Relaxed structures from a DFT study of these cases:
- Hf on Zn's site with added H near the interface of amorphous HfO2 on amorphous InGaZn4O7
- Hf on Zn's site near the interface of amorphous HfO2 on amorphous InGaZn4O7

They can include metastable forms and reference structures, such as a clean host or a free molecule. Learned potentials proposed many of the starting structures, and made any amorphous part.

A periodic cell (Ga11HHf41In11O157Zn43, charge +3), relaxed in r2SCAN:
264
Lattice="11 0 0 0 11 0 0 0 26.5684" pbc="T T T"
O 4.401 8.602 0.112
O 2.943 6.487 0.646
O 10.921 7.146 0.581
In 1.549 2.54 0.821
O 6.766 8.992 0.929
O 9.719 9.531 0.886
Zn 0.176 10.814 1.047
Zn 7.324 7.133 1.139
O 6.167 5.568 1.3
Zn 2.868 8.385 1.444
Zn 5.877 1.82 1.479
O 1.338 4.488 1.48
O 1.867 9.978 1.483
O 5.177 10.997 1.527
In 7.986 10.539 1.596
O 10.887 1.612 1.971
Zn 4.408 5.992 1.967
Zn 3.329 0.064 2.164
Zn 10.154 7.958 2.218
O 7.801 1.483 2.261
O 2.65 1.874 2.462
Zn 5.549 9.172 2.541
O 5.374 3.295 2.585
O 8.905 4.15 2.642
Ga 9.315 2.386 2.724
Zn 6.932 4.379 2.685
O 8.409 7.263 2.798
O 4.263 7.807 2.836
Zn 1.463 5.169 3.251
O 3.441 5.441 3.629
O 7.066 9.979 3.593
Zn 0.983 1.841 3.689
O 0.098 6.49 3.663
In 3.732 3.224 3.769
O 10.253 9.155 3.936
O 3.998 10.545 3.998
In 9.047 5.699 4.125
Zn 5.781 0.211 4.427
O 9.95 1.871 4.466
O 1.716 3.515 4.452
Ga 3.665 7.095 4.543
O 2.188 8.322 4.541
Zn 8.188 8.663 4.455
O 7.099 4.862 4.615
Zn 10.118 10.94 4.69
Ga 0.406 7.928 4.786
O 1.268 0.291 5.049
O 5.032 2.047 5.039
Ga 2.721 10.009 5.141
Zn 6.369 3.35 5.469
O 8.258 7.181 5.691
O 5.034 7.382 5.723
Zn 1.026 4.645 5.948
O 10.031 4.924 5.875
Zn 9.541 3.025 6.078
Zn 6.516 6.137 6.06
O 8.889 10.425 6.11
O 2.314 6.04 6.373
O 5.976 10.805 6.419
Ga 1.183 1.314 6.614
O 0.071 7.912 6.586
Zn 4.667 1.288 6.776
O 7.755 2.383 6.751
O 0.414 2.928 6.926
O 5.392 4.521 6.886
Zn 5.287 8.948 6.851
O 3.244 9.461 6.855
Ga 7.651 0.47 6.963
In 9.472 6.522 7.327
Zn 10.134 9.518 7.313
O 2.846 1.118 7.389
Zn 3.726 5.271 7.448
Zn 1.948 7.561 7.619
O 0.231 0.141 7.704
O 7.685 5.465 8.022
In 6.633 3.606 8.399
O 6.275 8.293 8.449
Ga 2.623 10.41 8.411
O 5.228 2.029 8.513
Zn 0.645 3.865 8.701
O 10.805 5.631 8.745
O 9.367 8.367 8.746
O 7.643 0.194 8.783
O 2.62 4.065 8.85
O 1.539 8.968 8.937
O 3.552 6.842 8.95
Zn 3.308 2.277 9.168
Ga 0.225 0.863 9.404
O 4.219 10.302 9.461
Zn 5.767 0.507 9.562
In 6.703 6.423 9.582
O 10.688 2.541 9.745
Zn 4.562 8.376 9.688
O 2.031 0.728 9.833
In 7.654 9.283 9.845
O 5.402 4.798 10.077
In 10.875 8.941 10.234
O 7.394 2.989 10.406
In 3.343 5.35 10.401
O 10.006 10.907 10.366
Zn 8.257 1.217 10.489
Ga 10.309 5.916 10.461
O 8.46 6.077 10.854
O 6.139 7.895 10.976
O 4.05 2.017 11.085
O 0.565 7.133 11.189
O 6.779 10.906 11.178
Zn 5.617 3.218 11.333
In 3.364 10.931 11.424
O 8.977 8.818 11.489
Zn 8.406 4.195 11.561
O 10.392 4.416 11.56
Zn 10.695 2.446 11.685
O 3.869 8.923 11.767
O 1.344 9.809 11.779
O 2.246 4.418 11.982
Zn 2.601 2.539 12.247
O 3.728 6.531 12.294
Hf 2.123 8.003 12.339
Zn 9.386 10.526 12.303
O 9.087 1.477 12.403
Zn 8.328 7.307 12.485
Ga 5.154 7.755 12.613
O 0.973 1.666 12.918
Zn 0.523 5.022 12.935
Zn 6.359 10.911 13.08
O 5.256 3.865 13.173
O 4.356 0.338 13.378
O 6.627 6.955 13.442
O 8.304 4.064 13.51
Zn 3.595 4.865 13.453
Zn 1.012 10.663 13.6
O 1.322 6.625 13.783
Zn 6.599 5.008 13.916
O 9.56 6.576 13.854
O 10.223 9.856 13.946
O 6.724 1.667 14.002
Ga 8.463 2.271 14.015
O 2.225 9.005 14.104
O 2.966 2.784 14.238
O 7.271 9.636 14.284
H 1.818 5.979 14.384
Zn 10.621 8 14.512
O 10.993 4.07 14.59
O 4.67 8.208 14.601
Hf 4.899 2.222 14.685
Zn 4.071 10.137 14.923
Hf 1.096 2.393 14.967
O 3.03 5.571 15.199
O 9.688 1.552 15.283
Hf 9.349 5.148 15.284
O 1.403 0.439 15.407
Hf 6.691 7.84 15.461
Hf 8.866 10.296 15.466
O 7.36 5.831 15.563
Hf 2.688 7.595 15.599
O 5.022 3.783 16.024
O 4.75 0.771 16.088
O 8.196 3.651 16.136
O 0.767 7.912 16.128
O 8.633 8.323 16.083
O 7.622 0.551 16.475
O 1.824 3.214 16.703
O 3.149 9.241 16.757
O 10.352 9.961 16.804
O 5.999 9.233 16.926
Hf 3.322 4.641 17.031
O 9.84 6.003 17.022
O 5.65 6.736 16.954
Hf 1.384 10.338 17.114
Hf 8.746 2.091 17.317
Hf 6.63 4.793 17.324
O 3.1 6.69 17.514
Hf 5.903 0.194 17.637
Hf 10.268 7.926 17.58
Hf 4.656 8.09 18.047
O 10.215 3.553 18.096
O 1.957 0.834 18.182
O 10.245 1.048 18.325
O 7.255 3.017 18.341
O 4.815 4.51 18.434
Hf 0.877 2.444 18.573
O 7.697 5.889 18.695
O 0.733 9.122 18.7
O 7.561 0.481 18.929
O 8.893 8.688 18.938
O 4.747 10.023 18.907
O 2.258 4.097 19.07
O 5.14 1.63 19.181
Hf 9.517 5.148 19.208
O 0.161 6.589 19.174
Hf 9.317 10.678 19.621
O 5.596 7.526 19.764
Hf 4.197 3.399 20.049
Hf 7.182 2.11 20.34
Hf 7.654 7.758 20.282
O 8.612 3.696 20.424
Hf 1.6 5.635 20.357
Hf 4.378 0.128 20.522
O 0.574 2.155 20.539
O 2.67 7.474 20.628
Hf 1.209 8.945 20.603
O 2.433 10.491 20.658
O 8.948 1.195 20.872
O 10.826 4.716 20.88
O 8.902 6.452 20.971
O 10.837 10.42 21.033
O 3.317 1.851 21.067
O 5.868 3.545 21.089
O 8.286 9.59 21.235
O 3.401 4.887 21.291
O 6.153 0.616 21.418
Hf 9.927 2.812 21.668
Hf 4.662 7.443 21.666
O 4.713 9.517 21.803
Hf 1.588 0.947 21.882
O 10.972 7.926 22.035
O 6.687 8.032 22.142
O 1.334 5.847 22.445
O 5.692 5.932 22.572
Hf 10.052 5.988 22.614
O 7.8 2.602 22.664
Hf 6.57 10.088 22.686
O 1.587 3.069 22.888
O 1.515 9.656 22.95
Hf 9.914 9.892 22.881
O 10.816 1.149 23.005
Hf 6.483 4.136 23.011
Hf 2.817 4.502 23.243
O 10.209 3.996 23.315
O 3.561 7.398 23.362
O 8.178 5.516 23.473
Hf 1.515 7.649 23.522
O 8.282 10.901 23.54
O 4.582 3.479 23.631
O 2.559 0.873 23.689
O 8.885 8.224 23.721
Hf 7.067 7.148 24.105
O 5.718 0.631 24.21
O 10.909 6.734 24.541
O 6.067 8.954 24.478
Hf 0.405 2.493 24.574
Hf 7.707 1.501 24.668
O 2.399 5.726 24.84
O 10.752 9.719 24.767
Hf 4.093 1.85 24.868
O 7.148 3.584 24.997
Zn 9.065 4.155 25.024
Hf 1.854 10.437 24.956
O 9.482 2.095 25.188
O 5.58 6.104 25.2
O 2.122 8.438 25.3
O 2.361 2.975 25.441
Hf 3.898 7.158 25.466
Hf 9.824 8.148 25.696
O 3.649 0.034 25.808
O 10.931 4.133 25.812
O 8.142 7.085 25.907
O 0.857 0.916 26.006
Hf 5.551 10.182 26.103
O 7.285 0.367 26.293
Zn 5.887 4.405 26.3
O 5.077 2.609 26.407
Hf 1.068 5.678 26.452

A periodic cell (Ga11HHf41In11O157Zn43, charge +3), relaxed in r2SCAN:
264
Lattice="11 0 0 0 11 0 0 0 26.5684" pbc="T T T"
O 4.396 8.595 0.101
O 2.922 6.496 0.643
O 10.903 7.136 0.569
In 1.529 2.535 0.819
O 6.768 8.998 0.908
O 9.709 9.53 0.855
Zn 0.177 10.802 1.037
Zn 7.291 7.129 1.109
O 6.143 5.561 1.302
Zn 2.838 8.399 1.377
Zn 5.878 1.813 1.457
O 1.339 4.487 1.485
O 5.153 10.995 1.516
O 1.832 9.965 1.596
In 7.988 10.549 1.567
Zn 4.382 6.003 1.934
O 10.879 1.612 1.973
Zn 3.318 0.071 2.168
Zn 10.105 7.959 2.163
O 7.8 1.482 2.261
O 2.633 1.879 2.475
Zn 5.544 9.206 2.496
O 5.39 3.268 2.609
O 8.889 4.16 2.646
Ga 9.309 2.398 2.707
Zn 6.918 4.391 2.684
O 8.381 7.259 2.787
O 4.267 7.836 2.801
Zn 1.474 5.19 3.243
O 3.449 5.469 3.64
O 0.082 6.493 3.647
O 7.056 9.991 3.584
Zn 0.973 1.858 3.695
In 3.73 3.226 3.758
O 10.213 9.197 3.877
O 3.997 10.545 4.009
In 9.031 5.704 4.123
Zn 5.779 0.211 4.439
Zn 8.144 8.636 4.4
O 9.948 1.901 4.458
O 1.72 3.535 4.465
Ga 3.735 7.15 4.478
O 7.079 4.884 4.624
O 2.188 8.302 4.623
Ga 0.363 7.978 4.694
Zn 10.076 10.968 4.657
O 5.022 2.043 5.048
O 1.252 0.297 5.063
Ga 2.709 10.034 5.136
Zn 6.366 3.349 5.448
O 8.258 7.203 5.685
O 5.032 7.408 5.742
Zn 0.962 4.64 5.934
O 10 4.931 5.884
Zn 9.52 3.025 6.077
Zn 6.512 6.147 6.087
O 8.905 10.514 6.132
O 5.974 10.811 6.442
O 2.255 5.993 6.475
O 0.022 7.973 6.504
Ga 1.182 1.303 6.637
Zn 4.677 1.307 6.796
O 7.736 2.419 6.759
O 0.392 2.91 6.944
O 5.359 4.497 6.867
Zn 5.306 8.957 6.895
O 3.205 9.454 6.863
Ga 7.637 0.51 6.989
Zn 3.618 4.999 7.316
In 9.466 6.544 7.337
Zn 1.887 7.747 7.251
Zn 10.101 9.567 7.315
O 2.855 1.133 7.401
O 0.312 0.1 7.767
O 7.631 5.523 7.984
In 6.624 3.647 8.414
Ga 2.623 10.425 8.442
O 5.237 2.062 8.524
O 6.283 8.332 8.513
Zn 0.641 3.876 8.701
O 9.394 8.386 8.733
O 7.663 0.244 8.806
O 10.756 5.604 8.758
O 2.642 4.091 8.874
O 1.609 8.876 8.911
Zn 3.316 2.273 9.205
O 3.456 7.096 9.354
H 2.628 7.657 9.353
Ga 0.232 0.888 9.453
O 4.229 10.376 9.478
Zn 5.792 0.566 9.607
In 6.785 6.46 9.641
O 10.723 2.572 9.806
O 2.04 0.727 9.854
Zn 4.749 8.541 9.887
In 7.738 9.34 9.883
O 5.413 4.859 10.042
In 10.925 8.926 10.235
O 10.015 10.884 10.35
O 7.414 3.052 10.424
Zn 8.27 1.27 10.545
In 3.378 5.317 10.484
Ga 10.396 5.894 10.515
O 8.533 6.071 10.864
O 4.07 2.064 11.089
O 0.673 7.13 11.131
O 6.278 7.924 11.063
O 6.813 10.929 11.194
Zn 5.652 3.26 11.365
O 9.057 8.81 11.506
In 3.372 10.965 11.479
Zn 8.486 4.215 11.613
O 10.492 4.477 11.702
Zn 10.773 2.528 11.765
O 3.979 8.976 11.819
O 1.379 9.803 11.759
O 2.269 4.431 12.038
Zn 2.66 2.562 12.319
O 3.796 6.544 12.3
Zn 9.471 10.542 12.312
O 9.143 1.5 12.398
Hf 2.19 8.013 12.357
Zn 8.366 7.316 12.516
Ga 5.211 7.76 12.692
O 1.032 1.638 12.933
Zn 0.633 5.181 13.123
Zn 6.371 10.888 13.106
O 5.244 3.87 13.182
O 4.384 0.362 13.383
O 8.309 4.05 13.535
Zn 3.586 4.918 13.509
O 6.683 6.909 13.465
Zn 1.054 10.652 13.632
O 1.384 6.842 13.806
O 9.596 6.552 13.876
O 6.749 1.657 13.99
Ga 8.485 2.257 14.03
Zn 6.599 4.978 13.955
O 10.257 9.844 13.955
O 2.339 9.107 14.115
O 2.993 2.762 14.291
O 7.287 9.597 14.269
Zn 10.739 7.975 14.422
O 0.001 4.046 14.626
O 4.711 8.166 14.596
Hf 4.928 2.198 14.706
Zn 4.029 10.091 14.909
Hf 1.12 2.384 14.998
O 3.148 5.529 15.244
O 9.689 1.523 15.29
Hf 9.361 5.129 15.307
O 1.383 0.437 15.443
Hf 2.614 7.478 15.523
Hf 6.69 7.803 15.488
Hf 8.874 10.26 15.466
O 7.371 5.805 15.598
O 4.751 0.727 16.082
O 8.209 3.624 16.145
O 5.089 3.735 16.055
O 8.613 8.307 16.115
O 0.749 7.942 16.153
O 7.621 0.514 16.473
O 1.837 3.186 16.736
O 3.137 9.164 16.739
O 10.333 9.959 16.828
O 5.989 9.195 16.934
Hf 3.342 4.621 17.032
O 5.624 6.693 16.963
O 9.832 5.977 17.05
Hf 1.393 10.268 17.101
Hf 8.744 2.057 17.317
Hf 6.628 4.762 17.336
O 3.046 6.639 17.519
Hf 5.896 0.145 17.63
Hf 10.243 7.913 17.571
Hf 4.599 8.055 18.015
O 10.22 3.528 18.108
O 1.934 0.775 18.188
O 10.224 1.037 18.351
O 7.266 2.996 18.354
O 4.821 4.486 18.454
Hf 0.879 2.401 18.575
O 7.691 5.888 18.723
O 0.696 9.105 18.714
O 7.548 0.449 18.931
O 8.871 8.666 18.945
O 4.716 9.992 18.895
O 2.251 4.052 19.108
O 5.134 1.607 19.183
Hf 9.517 5.123 19.209
O 0.151 6.568 19.19
Hf 9.308 10.649 19.613
O 5.558 7.497 19.754
Hf 4.186 3.374 20.053
Hf 7.171 2.081 20.334
Hf 1.593 5.612 20.344
Hf 7.629 7.705 20.251
O 8.597 3.676 20.441
Hf 4.363 0.099 20.509
O 0.563 2.129 20.549
O 2.655 7.455 20.623
Hf 1.195 8.921 20.601
O 2.419 10.468 20.65
O 8.932 1.165 20.881
O 10.817 4.691 20.887
O 8.894 6.431 20.98
O 10.826 10.402 21.037
O 3.306 1.824 21.068
O 5.859 3.513 21.1
O 8.274 9.562 21.244
O 3.414 4.893 21.294
O 6.138 0.587 21.417
Hf 4.645 7.411 21.647
Hf 9.917 2.784 21.663
O 4.699 9.485 21.793
Hf 1.58 0.921 21.872
O 10.953 7.918 22.049
O 6.671 7.998 22.121
O 1.321 5.838 22.44
O 5.685 5.911 22.593
Hf 10.048 5.958 22.6
O 7.79 2.569 22.682
Hf 6.562 10.049 22.66
O 1.587 3.067 22.893
O 1.539 9.637 22.938
Hf 9.88 9.873 22.857
O 10.812 1.125 23.013
Hf 6.47 4.108 23.009
Hf 2.813 4.503 23.231
O 10.204 3.964 23.318
O 3.543 7.375 23.357
O 8.173 5.484 23.48
Hf 1.497 7.639 23.52
O 8.257 10.87 23.549
O 4.568 3.464 23.639
O 2.55 0.872 23.684
O 8.859 8.199 23.716
Hf 7.049 7.118 24.082
O 5.692 0.618 24.23
O 10.897 6.709 24.541
O 6.046 8.93 24.465
Hf 7.698 1.489 24.649
Hf 0.391 2.482 24.566
O 10.744 9.686 24.735
O 2.391 5.711 24.845
Hf 4.07 1.84 24.871
Hf 1.833 10.427 24.922
O 7.124 3.562 25.003
Zn 9.046 4.141 25.018
O 9.469 2.078 25.192
O 5.565 6.093 25.211
O 2.109 8.434 25.304
Hf 3.888 7.151 25.446
O 2.335 2.958 25.454
Hf 9.804 8.126 25.665
O 3.62 0.016 25.81
O 10.91 4.116 25.826
O 8.125 7.061 25.898
O 0.843 0.887 26.007
Hf 5.536 10.181 26.07
O 7.251 0.384 26.299
Zn 5.862 4.394 26.29
O 5.03 2.615 26.425
Hf 1.048 5.665 26.441

A periodic cell (Ga11HHf41In11O157Zn43, charge +3), relaxed in r2SCAN:
264
Lattice="11 0 0 0 11 0 0 0 26.5684" pbc="T T T"
O 4.399 8.597 0.096
O 2.921 6.501 0.639
O 10.904 7.139 0.569
In 1.524 2.542 0.816
O 6.77 9.002 0.902
O 9.705 9.535 0.852
Zn 0.171 10.808 1.036
Zn 7.285 7.131 1.103
O 6.134 5.566 1.304
Zn 2.828 8.406 1.353
Zn 5.874 1.814 1.457
O 1.343 4.494 1.484
O 5.146 10.997 1.516
O 1.824 9.969 1.597
In 7.985 10.553 1.567
Zn 4.372 6.008 1.931
O 10.873 1.618 1.976
Zn 3.312 0.074 2.168
Zn 10.088 7.963 2.153
O 7.795 1.484 2.268
O 2.624 1.884 2.477
Zn 5.539 9.207 2.48
O 5.386 3.269 2.612
O 8.883 4.164 2.642
Ga 9.303 2.402 2.708
Zn 6.912 4.394 2.679
O 8.37 7.263 2.787
O 4.255 7.846 2.792
Zn 1.467 5.196 3.242
O 3.441 5.479 3.646
O 0.071 6.494 3.646
O 7.042 9.991 3.58
Zn 0.966 1.863 3.696
In 3.723 3.229 3.755
O 10.197 9.21 3.863
O 3.978 10.541 4.012
In 9.018 5.709 4.12
Zn 5.763 0.201 4.439
Zn 8.129 8.645 4.407
O 9.94 1.908 4.463
O 1.714 3.545 4.471
Ga 3.733 7.168 4.464
O 7.071 4.878 4.622
Ga 0.339 7.989 4.678
O 2.171 8.296 4.656
Zn 10.058 10.973 4.662
O 5.009 2.035 5.042
O 1.234 0.298 5.063
Ga 2.693 10.041 5.144
Zn 6.365 3.331 5.428
O 8.231 7.203 5.683
O 5.011 7.404 5.748
Zn 0.938 4.646 5.936
O 9.979 4.936 5.883
Zn 9.506 3.027 6.082
Zn 6.491 6.141 6.078
O 8.871 10.498 6.119
O 5.952 10.806 6.446
O 2.232 5.984 6.536
O 10.975 7.977 6.484
Ga 1.156 1.309 6.636
Zn 4.658 1.305 6.791
O 7.722 2.411 6.761
O 5.343 4.472 6.843
O 0.383 2.925 6.946
Zn 5.274 8.957 6.907
O 3.195 9.459 6.872
Ga 7.617 0.5 6.992
Zn 1.832 7.761 7.213
Zn 3.596 4.923 7.271
In 9.437 6.547 7.336
Zn 10.069 9.571 7.324
O 2.834 1.133 7.39
O 0.246 0.132 7.752
O 7.6 5.526 7.978
In 6.608 3.643 8.404
Ga 2.61 10.434 8.449
O 5.212 2.063 8.52
O 6.176 8.312 8.547
Zn 0.622 3.888 8.706
O 9.343 8.393 8.736
O 7.637 0.232 8.811
O 10.729 5.611 8.754
O 1.529 8.894 8.837
O 2.633 4.111 8.879
Zn 3.291 2.274 9.209
Ga 0.211 0.903 9.445
H 2.403 7.829 9.486
O 4.197 10.378 9.504
Zn 5.766 0.574 9.613
In 6.78 6.459 9.653
O 2.019 0.74 9.835
O 10.705 2.585 9.807
In 7.696 9.339 9.91
O 5.382 4.877 10.014
O 3.125 7.34 10.009
Zn 4.736 8.563 9.991
In 10.884 8.939 10.25
O 7.392 3.059 10.418
O 10.011 10.9 10.367
In 3.374 5.305 10.508
Ga 10.37 5.89 10.515
Zn 8.25 1.273 10.558
O 8.515 6.059 10.874
O 4.055 2.075 11.085
O 6.312 7.917 11.086
O 0.564 7.159 11.164
O 6.786 10.948 11.203
Zn 5.644 3.259 11.369
O 9.033 8.837 11.52
In 3.37 10.975 11.508
Zn 8.483 4.201 11.621
O 10.489 4.469 11.699
O 1.458 9.771 11.703
Zn 10.774 2.522 11.772
O 4.088 9.037 11.936
O 2.27 4.446 12.052
Hf 2.273 7.947 12.237
Zn 2.654 2.573 12.329
Zn 9.461 10.563 12.332
O 9.132 1.516 12.407
O 3.898 6.516 12.383
Zn 8.399 7.317 12.526
Ga 5.262 7.774 12.755
O 1.042 1.615 12.923
Zn 0.613 5.197 13.125
Zn 6.375 10.896 13.127
O 5.265 3.859 13.187
O 4.39 0.411 13.406
O 8.317 4.058 13.541
Zn 3.602 4.901 13.537
O 6.735 6.918 13.5
Zn 1.106 10.609 13.613
O 1.434 6.849 13.733
O 9.636 6.543 13.879
O 10.293 9.842 13.938
O 6.764 1.659 14.019
Zn 6.609 4.985 13.963
Ga 8.494 2.271 14.06
O 2.383 9.085 14.066
O 2.995 2.775 14.294
O 7.315 9.607 14.273
Zn 10.806 7.973 14.362
O 0.005 4.036 14.62
Hf 4.935 2.198 14.715
O 4.753 8.169 14.652
Zn 4.031 10.091 14.888
Hf 1.123 2.371 14.997
O 9.721 1.512 15.29
Hf 9.377 5.128 15.315
O 3.131 5.525 15.255
O 1.426 0.424 15.426
Hf 2.639 7.488 15.48
Hf 6.723 7.801 15.52
Hf 8.912 10.258 15.461
O 7.392 5.797 15.618
O 4.771 0.732 16.096
O 8.227 3.601 16.13
O 5.093 3.751 16.06
O 0.769 7.906 16.121
O 8.643 8.31 16.124
O 7.653 0.499 16.481
O 1.831 3.183 16.736
O 3.152 9.166 16.724
O 10.38 9.951 16.812
Hf 3.34 4.629 17.041
O 5.65 6.69 16.983
O 6.024 9.191 16.962
O 9.844 5.969 17.065
Hf 1.429 10.276 17.097
Hf 8.756 2.052 17.325
Hf 6.631 4.758 17.342
O 3.066 6.643 17.523
Hf 5.914 0.137 17.631
Hf 10.279 7.912 17.556
Hf 4.604 8.053 18.012
O 10.222 3.522 18.12
O 1.955 0.781 18.192
O 10.239 1.025 18.35
O 7.281 3.001 18.357
O 4.827 4.486 18.462
Hf 0.888 2.401 18.573
O 7.698 5.892 18.736
O 0.741 9.088 18.695
O 7.559 0.458 18.936
O 8.905 8.663 18.946
O 4.713 9.997 18.892
O 2.258 4.051 19.109
O 5.147 1.61 19.193
Hf 9.527 5.128 19.211
O 0.168 6.568 19.196
Hf 9.313 10.649 19.616
O 5.564 7.501 19.755
Hf 4.194 3.37 20.054
Hf 7.641 7.7 20.236
Hf 7.179 2.084 20.34
Hf 1.603 5.609 20.348
O 8.604 3.68 20.449
Hf 4.372 0.098 20.509
O 0.572 2.125 20.55
O 2.663 7.452 20.636
Hf 1.203 8.913 20.588
O 2.429 10.459 20.654
O 8.942 1.167 20.885
O 10.826 4.69 20.889
O 8.906 6.434 20.981
O 10.837 10.397 21.029
O 3.312 1.818 21.072
O 5.865 3.515 21.105
O 8.282 9.565 21.241
O 3.419 4.885 21.3
O 6.148 0.584 21.418
Hf 4.656 7.413 21.646
Hf 9.93 2.785 21.661
O 4.711 9.484 21.793
Hf 1.586 0.913 21.871
O 10.962 7.918 22.049
O 6.685 7.993 22.114
O 1.327 5.837 22.445
O 5.689 5.914 22.601
Hf 10.055 5.959 22.601
O 7.79 2.567 22.686
Hf 6.577 10.043 22.652
O 1.586 3.064 22.89
O 1.535 9.644 22.944
Hf 9.893 9.873 22.855
O 10.817 1.118 23.013
Hf 6.474 4.108 23.012
Hf 2.814 4.496 23.233
O 10.208 3.963 23.321
O 3.552 7.387 23.359
O 8.18 5.482 23.482
Hf 1.506 7.642 23.517
O 4.572 3.464 23.642
O 8.265 10.866 23.551
O 2.55 0.875 23.689
O 8.868 8.196 23.712
Hf 7.055 7.118 24.077
O 5.695 0.621 24.235
O 10.906 6.71 24.543
O 6.056 8.931 24.462
Hf 7.703 1.488 24.644
Hf 0.394 2.481 24.563
O 10.744 9.692 24.74
O 2.398 5.714 24.843
Hf 4.072 1.841 24.872
Hf 1.832 10.429 24.925
O 7.126 3.561 25.007
Zn 9.049 4.139 25.019
O 9.472 2.078 25.193
O 5.571 6.095 25.214
O 2.108 8.435 25.306
Hf 3.895 7.152 25.441
O 2.335 2.962 25.45
Hf 9.807 8.127 25.662
O 3.621 0.016 25.811
O 10.915 4.116 25.829
O 8.128 7.063 25.897
O 0.845 0.892 26.011
Hf 5.539 10.184 26.062
O 7.249 0.392 26.303
Zn 5.86 4.395 26.289
O 5.023 2.62 26.431
Hf 1.05 5.67 26.435
